Relaxed point defects in BiSiTe3 (R-3)

Each is one defect in a periodic cell, named by the atoms that it adds and removes. Nearby atoms may have rearranged, and its site needn't be the most stable one. Unless it was free, the lattice is the bulk crystal's, which may come from another functional.

One Bi vacancy (Bi9Si10Te30, charge +1), relaxed in r2SCAN+rVV10:
49
Lattice="0 -8.4315 -7.2802 10.9528 -6.3236 0 -3.6509 -10.5393 7.2802" pbc="T T T"
Si -0.012 -8.505 -6.16
Te 9.755 -16.894 -5.332
Te 5.961 -14.771 -5.326
Te 9.727 -12.772 -5.274
Te 2.445 -12.656 -5.343
Te 6.102 -10.493 -5.34
Te 2.379 -8.487 -5.291
Te 1.261 -6.35 -2.152
Te 8.588 -19.015 -1.967
Te 4.931 -16.884 -1.951
Te 1.206 -14.738 -1.959
Te 4.896 -12.633 -1.997
Te 8.468 -10.623 -2.003
Te 4.782 -8.411 -2.022
Te 1.062 -10.552 -1.92
Te 8.778 -14.636 -1.766
Si 3.61 -6.298 -1.247
Si 3.725 -18.938 -1.145
Si 0.019 -12.661 -1.09
Si 7.298 -12.694 -1.146
Bi 0.01 -4.362 -0.112
Bi 0.051 -16.883 0.021
Bi 7.525 -16.76 0.021
Bi 3.701 -14.728 0.001
Bi 3.425 -10.425 -0.006
Bi 7.234 -8.488 0.019
Bi 7.291 -21.094 0.094
Si 3.569 -6.327 1.094
Si 3.699 -18.974 1.181
Si 7.31 -12.577 1.183
Si -0.027 -12.669 1.271
Te 2.081 -8.263 1.73
Te 2.506 -16.907 2.02
Te 6.172 -14.685 2.002
Te 2.398 -12.626 2.033
Te 6.052 -10.539 2.023
Te -1.239 -6.28 2.014
Te 6.076 -18.967 2.061
Te -1.182 -14.801 2.07
Te -1.125 -10.574 2.097
Te 4.909 -16.883 5.23
Te 1.218 -14.794 5.232
Te -2.451 -12.613 5.166
Te 1.334 -10.508 5.243
Te 4.879 -12.61 5.304
Te -2.436 -8.48 5.315
Si 7.305 -16.885 6.061
Bi 3.645 -14.795 7.233
Bi -0.002 -12.639 7.211

One Bi vacancy (Bi9Si10Te30, charge -1, atomic moments summing to 1.2 μB), relaxed in r2SCAN+rVV10:
49
Lattice="0 -8.4315 -7.2802 10.9528 -6.3236 0 -3.6509 -10.5393 7.2802" pbc="T T T"
Si -0.02 -8.514 -6.154
Te 9.742 -16.905 -5.355
Te 5.984 -14.78 -5.379
Te 9.732 -12.784 -5.277
Te 2.451 -12.683 -5.35
Te 6.096 -10.508 -5.332
Te 2.371 -8.505 -5.286
Te 1.25 -6.357 -2.152
Te 4.772 -8.411 -2.052
Te 4.872 -12.626 -1.991
Te 8.461 -10.656 -2.031
Te 1.055 -10.561 -1.952
Te 8.569 -19.001 -1.92
Te 4.954 -16.887 -1.905
Te 1.179 -14.738 -1.933
Te 8.649 -14.699 -1.847
Si 3.596 -6.3 -1.271
Si 7.279 -12.724 -1.169
Si 3.729 -18.93 -1.113
Si 0.015 -12.642 -1.086
Bi 0.003 -4.407 -0.107
Bi 3.701 -14.719 0.007
Bi 3.422 -10.415 -0.022
Bi 7.249 -8.489 -0.05
Bi 7.301 -21.072 0.103
Bi 0.049 -16.878 0.057
Bi 7.522 -16.757 0.082
Si 7.321 -12.576 1.149
Si 3.589 -6.339 1.055
Si 3.691 -18.982 1.202
Si -0.004 -12.629 1.253
Te 2.209 -8.275 1.809
Te 6.049 -10.528 1.949
Te 2.515 -16.91 2.049
Te 6.161 -14.651 2.018
Te 2.416 -12.62 2.029
Te -1.251 -6.322 1.966
Te 6.066 -18.983 2.081
Te -1.161 -14.744 2.067
Te -1.077 -10.537 2.1
Te 4.917 -16.852 5.223
Te 1.219 -14.791 5.238
Te -2.468 -12.604 5.189
Te 4.889 -12.583 5.312
Te 1.341 -10.49 5.291
Te -2.431 -8.468 5.344
Si 7.306 -16.874 6.081
Bi 3.646 -14.79 7.237
Bi -0.022 -12.65 7.217

One Bi vacancy (Bi9Si10Te30, charge -3), relaxed in r2SCAN+rVV10:
49
Lattice="0 -8.4315 -7.2802 10.9528 -6.3236 0 -3.6509 -10.5393 7.2802" pbc="T T T"
Si -0.024 -8.489 -6.119
Te 6.043 -14.746 -5.353
Te 9.748 -16.869 -5.302
Te 2.494 -12.7 -5.314
Te 9.771 -12.729 -5.276
Te 6.086 -10.486 -5.331
Te 2.375 -8.485 -5.286
Te 1.244 -6.366 -2.06
Te 1.162 -14.737 -1.981
Te 4.861 -12.59 -1.982
Te 8.474 -10.668 -1.967
Te 1.093 -10.545 -2.005
Te 4.788 -8.395 -2.015
Te 8.568 -18.947 -1.947
Te 4.957 -16.909 -1.921
Te 8.514 -14.711 -1.948
Si 3.694 -18.926 -1.152
Si 0.035 -12.613 -1.156
Si 3.584 -6.312 -1.214
Si 7.258 -12.73 -1.141
Bi 7.303 -21.033 0.025
Bi 0.028 -16.864 0.02
Bi 3.696 -14.715 -0.05
Bi 3.413 -10.398 -0.009
Bi 7.281 -8.497 0.004
Bi -0.005 -4.495 0.003
Bi 7.31 -4.238 -0.005
Bi 7.549 -16.74 0.09
Si 3.638 -6.359 1.102
Si 3.679 -18.979 1.16
Si -0.004 -12.596 1.162
Si 7.332 -12.594 1.171
Te 2.368 -8.304 1.946
Te 2.507 -16.908 2.009
Te -1.164 -14.698 1.98
Te 6.118 -14.657 2.001
Te 2.4 -12.65 1.986
Te -1.015 -10.489 1.992
Te 6.056 -10.546 1.957
Te -1.263 -6.435 1.969
Te 6.044 -18.999 2.05
Te 4.92 -16.859 5.264
Te 1.217 -14.811 5.276
Te -2.52 -12.648 5.262
Te 4.85 -12.575 5.275
Te 1.305 -10.51 5.263
Te -2.451 -8.5 5.324
Si 7.304 -16.895 6.126
Bi -0.064 -12.667 7.211

One Bi vacancy (Bi9Si10Te30, charge +2, atomic moments summing to 0.6 μB), relaxed in r2SCAN+rVV10:
49
Lattice="0 -8.4315 -7.2802 10.9528 -6.3236 0 -3.6509 -10.5393 7.2802" pbc="T T T"
Si -0.004 -8.514 -6.183
Te 9.756 -16.906 -5.355
Te 5.944 -14.766 -5.346
Te 9.713 -12.793 -5.294
Te 2.441 -12.637 -5.348
Te 6.102 -10.521 -5.347
Te 2.379 -8.5 -5.294
Te 1.243 -6.381 -2.148
Te 8.575 -19.035 -1.968
Te 4.917 -12.666 -1.988
Te 8.464 -10.601 -2.019
Te 4.785 -8.412 -2.043
Te 4.949 -16.869 -1.921
Te 1.218 -14.743 -1.936
Te 1.034 -10.574 -1.91
Te 8.881 -14.591 -1.651
Si 3.623 -6.295 -1.264
Si 3.733 -18.93 -1.14
Si 0.001 -12.686 -1.069
Si 7.318 -12.672 -1.13
Bi 0.002 -4.324 -0.109
Bi 0.05 -16.891 0.033
Bi 3.707 -14.739 0.037
Bi 3.433 -10.45 -0.023
Bi 7.23 -8.475 -0.005
Bi 7.281 -21.101 0.084
Bi 7.517 -16.783 0.056
Si 3.555 -6.312 1.079
Si 3.686 -18.986 1.187
Si 7.305 -12.562 1.202
Si -0.031 -12.69 1.293
Te 2.022 -8.236 1.645
Te 6.08 -18.95 2.048
Te 2.502 -16.916 2.045
Te 6.187 -14.682 2.028
Te 2.401 -12.61 2.043
Te 6.025 -10.518 2.003
Te -1.231 -6.257 2.014
Te -1.198 -14.822 2.074
Te -1.142 -10.604 2.145
Te -2.438 -12.61 5.142
Te 4.91 -16.897 5.201
Te 1.213 -14.784 5.214
Te 1.342 -10.493 5.248
Te 4.892 -12.599 5.29
Te -2.431 -8.461 5.318
Si 7.308 -16.879 6.034
Bi 3.648 -14.79 7.2
Bi 0.007 -12.633 7.203

One Bi vacancy (Bi9Si10Te30, charge -2, atomic moments summing to 0.6 μB), relaxed in r2SCAN+rVV10:
49
Lattice="0 -8.4315 -7.2802 10.9528 -6.3236 0 -3.6509 -10.5393 7.2802" pbc="T T T"
Si -0.032 -8.51 -6.11
Te 5.969 -14.783 -5.375
Te 9.718 -16.898 -5.322
Te 2.471 -12.696 -5.35
Te 6.084 -10.505 -5.32
Te 2.37 -8.503 -5.278
Te 9.732 -12.776 -5.238
Te 1.249 -6.291 -2.16
Te 1.071 -10.583 -2.05
Te 4.783 -8.383 -2.074
Te 1.179 -14.757 -1.973
Te 4.918 -12.66 -1.996
Te 8.462 -10.655 -1.998
Te 8.544 -18.985 -1.91
Te 4.959 -16.91 -1.913
Te 8.716 -14.682 -1.766
Si 3.591 -6.28 -1.291
Si 0.024 -12.645 -1.158
Si 3.725 -18.937 -1.115
Si 7.303 -12.723 -1.118
Bi 3.409 -10.412 -0.083
Bi 0.045 -16.877 0.044
Bi 3.712 -14.724 -0.019
Bi 7.237 -8.488 -0.025
Bi -0.018 -4.429 -0.04
Bi 7.303 -4.25 -0.012
Bi 7.308 -21.067 0.107
Bi 7.551 -16.753 0.106
Si 3.581 -6.352 1.027
Si 3.691 -18.991 1.2
Si 0.015 -12.616 1.171
Si 7.309 -12.554 1.197
Te 2.193 -8.291 1.741
Te 5.994 -10.517 1.949
Te 2.519 -16.915 2.033
Te -1.132 -14.71 2.027
Te 6.133 -14.639 2.021
Te 2.422 -12.617 1.972
Te -1.03 -10.526 2.04
Te -1.289 -6.316 2.036
Te 6.058 -19.004 2.095
Te 1.247 -14.781 5.242
Te -2.509 -12.636 5.246
Te 4.917 -16.859 5.258
Te 4.885 -12.591 5.323
Te 1.342 -10.496 5.277
Te -2.442 -8.497 5.347
Si 7.3 -16.889 6.128
Bi -0.031 -12.653 7.203

One Si vacancy (Bi10Si9Te30, charge -2), relaxed in r2SCAN+rVV10:
49
Lattice="0 -8.4315 -7.2802 10.9528 -6.3236 0 -3.6509 -10.5393 7.2802" pbc="T T T"
Te 9.859 -16.584 -5.583
Te 9.896 -12.855 -5.597
Te 2.184 -8.446 -5.558
Te 6.043 -14.777 -5.266
Te 2.513 -12.663 -5.268
Te 6.125 -10.463 -5.232
Te 8.592 -18.893 -2.07
Te 4.846 -16.942 -1.962
Te 1.145 -14.705 -2.033
Te 8.465 -14.708 -2.022
Te 4.926 -12.628 -1.991
Te 1.228 -10.584 -1.967
Te 8.528 -10.6 -2.022
Te 4.789 -8.405 -2.04
Te 1.253 -6.321 -2.021
Si 0 -12.634 -1.171
Si 3.644 -6.322 -1.195
Si 3.635 -18.991 -1.131
Si 7.319 -12.632 -1.147
Bi 7.295 -21.131 -0.037
Bi -0.047 -16.911 0.03
Bi 7.321 -16.906 0.026
Bi 3.599 -14.772 -0.012
Bi 3.705 -10.519 0.015
Bi -0.019 -8.384 -0.025
Bi 7.35 -8.381 -0.042
Bi 0.008 -4.158 0.032
Bi 7.325 -4.235 -0.006
Si -0.015 -12.658 1.146
Si 3.669 -6.296 1.123
Si 3.657 -18.974 1.187
Si 7.306 -12.656 1.171
Te 6.048 -18.974 2.016
Te 2.513 -16.892 2.035
Te -1.227 -14.692 2.012
Te 6.077 -14.704 1.97
Te 2.378 -12.665 1.993
Te -1.164 -10.585 2.024
Te 6.161 -10.584 2.03
Te 2.458 -8.342 1.961
Te -1.288 -6.398 2.073
Te 1.176 -14.834 5.224
Te 4.793 -12.625 5.265
Te 1.26 -10.513 5.258
Te 5.121 -16.845 5.549
Te -2.593 -12.436 5.58
Te -2.562 -8.707 5.577
Bi -0.024 -12.627 7.275
Si -3.648 -10.539 7.277

One Si vacancy (Bi10Si9Te30, charge -4), relaxed in r2SCAN+rVV10:
49
Lattice="0 -8.4315 -7.2802 10.9528 -6.3236 0 -3.6509 -10.5393 7.2802" pbc="T T T"
Bi 7.381 -12.692 -7.263
Te 9.822 -16.683 -5.463
Te 9.842 -12.783 -5.464
Te 2.252 -8.471 -5.462
Te 6.041 -14.777 -5.261
Te 2.522 -12.653 -5.286
Te 6.127 -10.438 -5.234
Te 8.593 -18.884 -2.064
Te 1.173 -14.681 -2.032
Te 8.461 -14.686 -2.025
Te 4.939 -12.624 -1.984
Te 1.223 -10.577 -1.975
Te 8.528 -10.574 -2.005
Te 4.783 -8.42 -2.05
Te 1.245 -6.353 -2.032
Te 4.849 -16.955 -1.945
Si -0.001 -12.631 -1.185
Si 3.641 -6.337 -1.217
Si 3.632 -19.002 -1.109
Si 7.327 -12.611 -1.132
Bi 7.292 -21.25 -0.023
Bi -0.138 -16.974 0.031
Bi 7.328 -16.941 0.047
Bi 3.582 -14.79 0.015
Bi 3.722 -10.503 -0.01
Bi -0.024 -8.35 -0.046
Bi 7.44 -8.315 -0.045
Bi 0.011 -4.039 0.018
Si -0.025 -12.68 1.133
Si 3.672 -6.288 1.102
Si 3.66 -18.956 1.21
Si 7.306 -12.657 1.186
Te 2.455 -8.332 1.945
Te 6.055 -18.942 2.026
Te 2.517 -16.875 2.047
Te -1.226 -14.72 2.001
Te 6.082 -14.712 1.98
Te 2.363 -12.669 1.989
Te -1.158 -10.605 2.026
Te 6.136 -10.603 2.029
Te -1.286 -6.403 2.062
Te 1.179 -14.86 5.224
Te 4.781 -12.635 5.276
Te 1.264 -10.512 5.25
Te 5.046 -16.824 5.45
Te -2.539 -12.511 5.453
Te -2.525 -8.605 5.455
Bi -0.077 -12.6 7.25
Si -3.651 -10.54 7.277

One Si vacancy (Bi10Si9Te30, charge -3, atomic moments summing to 0.6 μB), relaxed in r2SCAN+rVV10:
49
Lattice="0 -8.4315 -7.2802 10.9528 -6.3236 0 -3.6509 -10.5393 7.2802" pbc="T T T"
Bi 7.348 -12.676 -7.271
Te 9.845 -16.631 -5.525
Te 9.867 -12.817 -5.539
Te 2.22 -8.457 -5.518
Te 6.041 -14.776 -5.259
Te 2.52 -12.656 -5.279
Te 6.123 -10.451 -5.23
Te 8.593 -18.887 -2.072
Te 4.847 -16.95 -1.951
Te 1.158 -14.694 -2.035
Te 8.466 -14.695 -2.023
Te 4.933 -12.625 -1.983
Te 1.227 -10.58 -1.969
Te 8.528 -10.586 -2.01
Te 4.788 -8.412 -2.043
Te 1.252 -6.336 -2.023
Si -0.001 -12.633 -1.181
Si 3.646 -6.328 -1.206
Si 3.631 -18.997 -1.118
Si 7.324 -12.623 -1.136
Bi 7.294 -21.189 -0.037
Bi -0.091 -16.942 0.027
Bi 7.324 -16.924 0.036
Bi 3.589 -14.78 0
Bi 3.716 -10.511 0.003
Bi -0.021 -8.366 -0.034
Bi 7.394 -8.349 -0.036
Bi 0.009 -4.101 0.028
Si -0.02 -12.667 1.137
Si 3.671 -6.292 1.113
Si 3.655 -18.967 1.2
Si 7.305 -12.657 1.182
Te 6.049 -18.96 2.017
Te 2.511 -16.884 2.038
Te -1.226 -14.706 2.001
Te 6.077 -14.71 1.972
Te 2.371 -12.667 1.986
Te -1.162 -10.595 2.025
Te 6.149 -10.594 2.035
Te 2.457 -8.338 1.952
Te -1.288 -6.398 2.073
Te 1.179 -14.846 5.221
Te 4.783 -12.632 5.27
Te 1.261 -10.512 5.251
Te 5.081 -16.834 5.508
Te -2.564 -12.475 5.526
Te -2.542 -8.66 5.516
Bi -0.046 -12.616 7.259
Si -3.649 -10.538 7.276

One Te vacancy (Bi10Si10Te29, charge +2), relaxed in r2SCAN+rVV10:
49
Lattice="0 -8.4315 -7.2802 10.9528 -6.3236 0 -3.6509 -10.5393 7.2802" pbc="T T T"
Bi 7.266 -12.481 -7.001
Si 10.178 -14.755 -6.628
Te 9.826 -16.812 -5.285
Te 9.851 -12.669 -5.294
Te 2.487 -12.639 -5.284
Te 5.948 -10.37 -5.289
Te 6.057 -14.761 -5.15
Te 8.587 -18.929 -2.059
Te 4.874 -16.92 -1.986
Te 1.212 -14.729 -1.993
Te 8.492 -14.723 -1.976
Te 4.902 -12.63 -1.981
Te 1.246 -10.593 -1.995
Te 1.321 -6.36 -2.011
Te 8.445 -10.589 -1.933
Te 4.881 -8.386 -1.923
Si 3.648 -18.964 -1.194
Si 0.009 -12.62 -1.161
Si 7.288 -12.673 -1.125
Si 3.663 -6.354 -1.053
Bi 0.089 -16.754 -0.168
Bi 7.282 -21.029 -0.113
Bi 7.334 -16.882 0.007
Bi 3.74 -14.749 0.047
Bi 3.634 -10.569 0.047
Bi 0.02 -8.443 0.011
Bi 0.019 -4.267 -0.033
Bi 7.212 -8.593 0.209
Si 3.622 -18.934 1.12
Si 0.027 -12.656 1.151
Si 7.331 -12.687 1.191
Si 3.673 -6.313 1.26
Te -1.186 -14.736 1.888
Te 6.01 -19.017 1.985
Te 2.429 -16.873 1.972
Te 6.141 -14.752 2.038
Te 2.407 -12.687 2.023
Te -1.143 -10.588 1.993
Te 2.468 -8.378 2.034
Te -1.21 -6.307 1.988
Te 6.092 -10.663 2.104
Te -2.454 -12.711 5.075
Te -2.38 -8.381 5.089
Te 1.287 -10.533 5.16
Te 4.762 -12.66 5.297
Te 1.229 -14.803 5.378
Te 5.051 -16.85 5.645
Si -3.312 -10.528 5.937
Bi -0.005 -12.7 7.055

One Te vacancy (Bi10Si10Te29, charge -2), relaxed in r2SCAN+rVV10:
49
Lattice="0 -8.4315 -7.2802 10.9528 -6.3236 0 -3.6509 -10.5393 7.2802" pbc="T T T"
Si 0.326 -8.377 -5.892
Te 9.709 -12.69 -5.361
Te 9.771 -16.769 -5.325
Te 6.011 -14.724 -5.301
Te 2.51 -12.565 -5.289
Te 6.089 -10.432 -5.345
Te 8.573 -18.956 -2.007
Te 4.9 -16.917 -2.002
Te 1.114 -14.749 -2.004
Te 8.448 -14.705 -2.02
Te 4.896 -12.612 -1.993
Te 1.2 -10.585 -1.982
Te 8.495 -10.586 -1.981
Te 4.761 -8.422 -1.986
Te 1.217 -6.334 -2.046
Si 3.744 -18.993 -1.199
Si 0.01 -12.671 -1.179
Si 3.621 -6.305 -1.213
Si 7.292 -12.631 -1.147
Bi 3.537 -14.772 -0.065
Bi 7.363 -21.179 0.019
Bi 0.005 -20.648 -0.024
Bi 7.341 -16.889 0.032
Bi 3.65 -10.521 0.019
Bi -0.014 -8.386 -0.041
Bi 7.331 -8.424 0.004
Bi -0.036 -17.411 0.087
Bi 0.068 -4.125 0.051
Si 3.701 -18.973 1.12
Si -0.027 -12.727 1.139
Si 3.628 -6.22 1.102
Si 7.299 -12.659 1.167
Te 2.441 -8.293 1.946
Te 6.075 -18.989 1.991
Te 2.469 -16.951 1.958
Te -1.197 -14.785 1.999
Te 6.081 -14.707 1.964
Te 2.366 -12.717 1.987
Te -1.144 -10.62 2.005
Te 6.139 -10.581 2.015
Te -1.27 -6.349 2.018
Te 1.372 -10.5 5.123
Te 1.138 -14.856 5.177
Te 4.847 -12.648 5.228
Te 4.928 -16.858 5.341
Te -2.499 -12.551 5.33
Te -2.433 -8.565 5.346
Si 7.271 -16.86 6.361
Bi 3.582 -14.749 7.224

One Te vacancy (Bi10Si10Te29, charge -4), relaxed in r2SCAN+rVV10:
49
Lattice="0 -8.4315 -7.2802 10.9528 -6.3236 0 -3.6509 -10.5393 7.2802" pbc="T T T"
Bi 3.075 -9.813 -6.822
Si 0.707 -8.471 -5.698
Te 9.553 -12.592 -5.499
Te 5.994 -10.31 -5.258
Te 9.949 -16.782 -5.245
Te 6.097 -14.71 -5.234
Te 2.591 -12.71 -5.232
Te 1.166 -14.665 -2.156
Te 8.586 -18.927 -2.111
Te 4.894 -16.942 -2.061
Te 8.574 -14.651 -2.028
Te 5.016 -12.608 -2.034
Te 1.251 -10.567 -1.958
Te 8.592 -10.548 -1.913
Te 4.908 -8.415 -1.891
Te 1.284 -6.406 -1.937
Si 3.587 -18.99 -1.341
Si 0.004 -12.662 -1.243
Si 3.707 -6.286 -1.188
Si 7.39 -12.606 -1.138
Bi -0.044 -17.344 -0.235
Bi 3.521 -14.778 -0.16
Bi 7.335 -16.922 -0.078
Bi 3.405 -22.983 0.02
Bi 7.2 -21.208 0.008
Bi 3.736 -10.555 0.01
Bi 0.049 -8.429 0.035
Bi 7.462 -8.391 0.129
Bi 0.139 -4.16 0.169
Si 3.594 -18.955 0.994
Si -0.082 -12.799 1.073
Si 3.723 -6.289 1.131
Si 7.33 -12.714 1.176
Te 2.415 -16.909 1.831
Te 5.991 -18.896 1.868
Te -1.266 -14.868 1.896
Te 6.053 -14.751 1.893
Te 2.323 -12.776 1.904
Te -1.216 -10.722 1.984
Te 2.565 -8.381 1.958
Te 6.17 -10.656 2.058
Te -1.262 -6.448 2.1
Te 1.336 -10.487 4.845
Te 1.055 -14.816 5.103
Te 4.714 -12.678 5.166
Te -2.568 -8.611 5.31
Te 4.948 -16.817 5.544
Te -2.504 -12.561 5.454
Si 7.303 -16.865 6.59

One Te vacancy (Bi10Si10Te29, charge +1, atomic moments summing to 0.6 μB), loosely relaxed in r2SCAN+rVV10:
49
Lattice="0 -8.4315 -7.2802 10.9528 -6.3236 0 -3.6509 -10.5393 7.2802" pbc="T T T"
Bi 7.187 -12.49 -7.09
Si 10.145 -14.744 -6.628
Te 9.81 -16.808 -5.288
Te 9.821 -12.664 -5.304
Te 2.49 -12.59 -5.279
Te 5.969 -10.357 -5.309
Te 6.047 -14.74 -5.176
Te 8.592 -18.94 -2.051
Te 4.895 -16.917 -2.003
Te 1.185 -14.772 -1.977
Te 8.487 -14.715 -1.978
Te 4.898 -12.618 -1.987
Te 1.228 -10.601 -1.981
Te 1.32 -6.358 -2.003
Te 8.461 -10.588 -1.934
Te 4.853 -8.396 -1.907
Si 3.688 -18.967 -1.204
Si 0.023 -12.667 -1.172
Si 7.286 -12.661 -1.128
Si 3.684 -6.313 -1.071
Bi 7.317 -21.071 -0.1
Bi -0.055 -20.807 -0.102
Bi 0.054 -17.011 -0.063
Bi 7.339 -16.88 0.007
Bi 3.673 -14.759 0.001
Bi 3.623 -10.566 0.045
Bi 0.023 -8.441 0.011
Bi 0.066 -4.248 -0.016
Bi 7.214 -8.584 0.178
Si 3.656 -18.936 1.111
Si 0.015 -12.705 1.14
Si 7.33 -12.688 1.186
Si 3.659 -6.27 1.24
Te -1.186 -14.788 1.901
Te 6.04 -19.029 1.978
Te 2.461 -16.892 1.98
Te 6.128 -14.746 2.015
Te 2.396 -12.716 2.013
Te -1.14 -10.624 1.989
Te 2.466 -8.348 2.027
Te -1.213 -6.3 1.993
Te 6.095 -10.654 2.087
Te -2.412 -12.7 5.101
Te 1.325 -10.515 5.132
Te -2.337 -8.416 5.121
Te 4.784 -12.661 5.277
Te 1.194 -14.772 5.38
Te 5.048 -16.856 5.643
Si -3.282 -10.545 5.983

One Te vacancy (Bi10Si10Te29, charge -1, atomic moments summing to 0.6 μB), relaxed in r2SCAN+rVV10:
49
Lattice="0 -8.4315 -7.2802 10.9528 -6.3236 0 -3.6509 -10.5393 7.2802" pbc="T T T"
Bi 7.305 -12.639 -7.264
Si 0.384 -8.401 -6.015
Te 9.803 -12.725 -5.36
Te 9.832 -16.753 -5.34
Te 6.028 -14.729 -5.268
Te 2.489 -12.575 -5.287
Te 6.051 -10.435 -5.346
Te 8.576 -18.946 -2.023
Te 4.895 -16.924 -1.995
Te 1.11 -14.805 -1.966
Te 8.452 -14.713 -2.005
Te 4.893 -12.611 -1.991
Te 1.21 -10.62 -1.982
Te 8.48 -10.585 -1.981
Te 4.789 -8.372 -1.97
Te 1.229 -6.353 -2.046
Si 3.702 -18.982 -1.188
Si 0.003 -12.685 -1.168
Si 3.607 -6.293 -1.165
Si 7.288 -12.638 -1.145
Bi -0.043 -20.808 -0.056
Bi 7.324 -21.151 -0.026
Bi -0.042 -17.18 0.017
Bi 7.333 -16.902 0.032
Bi 3.607 -14.77 -0.028
Bi 3.663 -10.511 0.025
Bi -0.013 -8.408 -0.032
Bi 7.345 -8.409 0.031
Bi 0.024 -4.155 0.027
Si 3.666 -18.968 1.127
Si -0.001 -12.721 1.148
Si 3.639 -6.24 1.148
Si 7.299 -12.651 1.168
Te 6.047 -19.009 1.998
Te 2.452 -16.923 1.966
Te -1.191 -14.804 1.957
Te 6.093 -14.709 1.98
Te 2.389 -12.704 1.996
Te -1.149 -10.639 2.012
Te 6.142 -10.573 2.025
Te 2.444 -8.306 1.972
Te -1.263 -6.345 2.004
Te 1.335 -10.518 5.143
Te 4.827 -12.64 5.246
Te 4.904 -16.851 5.32
Te 1.104 -14.753 5.307
Te -2.529 -12.595 5.258
Te -2.457 -8.536 5.27
Si 7.277 -16.866 6.256

One Te vacancy (Bi10Si10Te29, charge -3, atomic moments summing to 0.6 μB), relaxed in r2SCAN+rVV10:
49
Lattice="0 -8.4315 -7.2802 10.9528 -6.3236 0 -3.6509 -10.5393 7.2802" pbc="T T T"
Si 0.115 -8.366 -6.011
Te 9.771 -16.761 -5.314
Te 6.031 -14.729 -5.331
Te 2.501 -12.647 -5.291
Te 9.782 -12.612 -5.305
Te 6.226 -10.408 -5.306
Bi 2.651 -8.124 -5.095
Te 8.568 -18.963 -2.065
Te 4.851 -16.948 -2.061
Te 8.449 -14.675 -2.108
Te 4.909 -12.613 -2.13
Te 1.194 -10.566 -2.089
Te 4.862 -8.325 -2.072
Te 1.286 -6.205 -2.07
Te 1.027 -14.808 -2.041
Te 8.529 -10.544 -2.012
Si 0.024 -12.679 -1.265
Si 7.284 -12.601 -1.254
Si 3.705 -6.213 -1.261
Si 3.651 -19.005 -1.195
Bi 3.429 -14.859 -0.155
Bi 3.665 -10.554 -0.123
Bi -0.021 -8.375 -0.128
Bi 7.536 -21.181 -0.018
Bi 7.292 -16.875 -0.036
Bi 7.323 -8.367 -0.038
Bi 0.084 -4.133 0.005
Bi 0.057 -20.719 0.119
Si 3.748 -18.873 1.119
Si 7.27 -12.666 1.058
Si 0.004 -12.629 1.058
Si 3.657 -6.255 1.057
Te 6.03 -14.691 1.844
Te 2.454 -8.331 1.843
Te 2.483 -16.883 1.921
Te 2.415 -12.625 1.867
Te 6.104 -10.594 1.92
Te -1.126 -10.51 1.891
Te -1.298 -6.357 1.928
Te 6.142 -18.947 1.955
Te -1.076 -14.67 1.967
Te 1.238 -14.734 5.186
Te 4.981 -16.837 5.336
Te 4.924 -12.614 5.271
Te 1.288 -10.41 5.335
Te -2.401 -12.526 5.36
Te -2.296 -8.535 5.379
Si 7.364 -16.792 6.237
Bi 3.666 -14.666 7.19

One interstitial Bi atom (Bi11Si10Te30, charge +1), loosely relaxed in r2SCAN+rVV10:
51
Lattice="0 -8.4315 -7.2802 10.9528 -6.3236 0 -3.6509 -10.5393 7.2802" pbc="T T T"
Si 0.016 -8.282 -6.201
Te 9.586 -16.551 -5.462
Te 6.045 -14.835 -5.359
Te 9.754 -12.597 -5.28
Te 6.048 -10.472 -5.325
Te 2.354 -8.464 -5.257
Te 2.801 -12.63 -5.184
Bi -0.132 -12.974 -4.602
Te 8.404 -10.664 -2.091
Te 1.194 -6.243 -2.065
Te 1.187 -14.782 -1.965
Te 8.455 -14.804 -2.006
Te 4.676 -8.411 -2.045
Te 8.631 -18.909 -1.948
Te 4.885 -16.903 -1.928
Te 4.928 -12.677 -1.907
Te 1.343 -10.703 -1.929
Si 3.576 -6.289 -1.189
Si 3.685 -18.938 -1.075
Si 0.061 -12.706 -1.069
Si 7.327 -12.732 -1.12
Bi -0.093 -3.989 -0.344
Bi 7.182 -8.367 -0.214
Bi 0.05 -8.509 -0.131
Bi 3.639 -23.144 -0.018
Bi 7.289 -21.003 0.107
Bi 7.321 -16.87 0.108
Bi 0.007 -16.847 0.127
Bi 3.645 -14.793 0.07
Bi 3.731 -10.596 0.154
Si 3.648 -6.374 1.125
Si 3.659 -18.951 1.24
Si 0.088 -12.713 1.242
Si 7.294 -12.713 1.2
Te 6.029 -14.727 2.027
Te -1.049 -10.574 1.952
Te 6.324 -10.543 2.029
Te 2.42 -8.376 1.998
Te 2.467 -16.9 2.107
Te -1.176 -14.709 2.093
Te 2.47 -12.681 2.125
Te 6.031 -18.951 2.151
Te -1.481 -7.125 2.253
Te -2.356 -12.332 5.038
Te 4.892 -16.768 5.206
Te 1.173 -14.79 5.283
Te 4.86 -12.566 5.331
Te 1.293 -10.459 5.319
Te -2.464 -8.324 5.429
Si 7.294 -16.75 6.053
Bi -0.008 -12.524 7.149
